Relaxed structures: P42/m La2Pd2O5(100) on P63/mmc WSe2(0001)

1 cell of La2Pd2O5(100) on 4 of WSe2(0001), with [001] along [1-100]; the film is strained by +1.8% and −1.2% in the plane and −0.2% along its normal. The learned potential PET-MAD placed the film on the substrate, for up to three pairs of terminations. DFT then relaxed up to 6 Å on each side of the interface, with the rest of the substrate held and the rest of the film rigid, and the same atoms of each slab alone.

The strained slab of P42/m La2Pd2O5(100) alone (16 La, 40 O and 16 Pd atoms), relaxed in r2SCAN+rVV10:
72
Lattice="0 5.7146 0 -6.5986 0 0 0 0 40.32" pbc="T T F"
O -6.503 1.836 6.985
La -1.474 0.511 7.667
O -3.507 4.605 8.201
O -3.421 1.724 8.258
La -5.429 2.995 8.52
Pd -2.213 3.237 8.95
Pd -4.118 0.279 9.541
O -0.839 4.646 9.458
O -0.873 1.832 9.612
Pd -1.573 0.333 10.819
O -4.826 1.793 10.767
O -4.834 4.539 10.796
Pd -3.48 3.171 11.436
La -0.241 3.201 11.742
O -2.228 1.696 12.171
O -2.224 4.651 12.152
La -4.403 0.329 12.772
O -6.138 1.766 13.492
O -6.135 4.618 13.498
La -1.274 0.336 14.22
O -3.453 1.703 14.835
O -3.455 4.659 14.831
La -5.421 3.183 15.245
Pd -2.207 3.188 15.553
Pd -4.099 0.326 16.189
O -0.86 1.814 16.205
O -0.873 4.584 16.198
O -4.814 4.565 17.447
Pd -1.57 0.336 17.465
O -4.802 1.792 17.454
Pd -3.467 3.191 18.095
La -0.253 3.198 18.41
O -2.219 1.724 18.818
O -2.22 4.675 18.817
La -4.403 0.329 19.435
O -6.138 1.766 20.155
O -6.135 4.618 20.161
La -1.274 0.336 20.883
O -3.453 1.703 21.498
O -3.455 4.659 21.494
La -5.421 3.183 21.909
Pd -2.207 3.188 22.217
Pd -4.099 0.326 22.852
O -0.86 1.814 22.869
O -0.873 4.584 22.862
Pd -1.57 0.336 24.128
O -4.802 1.792 24.117
O -4.814 4.565 24.11
Pd -3.467 3.191 24.758
La -0.253 3.198 25.073
O -2.219 1.724 25.481
O -2.22 4.675 25.481
La -4.403 0.329 26.098
O -6.138 1.766 26.819
O -6.135 4.618 26.824
La -1.274 0.336 27.546
O -3.44 4.683 28.137
O -3.44 1.735 28.157
La -5.429 3.183 28.57
Pd -2.183 3.215 28.867
Pd -4.105 0.336 29.48
O -0.847 1.837 29.522
O -0.847 4.598 29.563
O -4.796 4.554 30.694
Pd -1.555 0.391 30.787
O -4.83 1.748 30.822
Pd -3.457 3.153 31.351
La -0.233 3.384 31.825
O -2.178 1.787 32.107
O -2.261 4.66 32.059
La -4.229 0.173 32.623
O -5.755 4.555 33.343
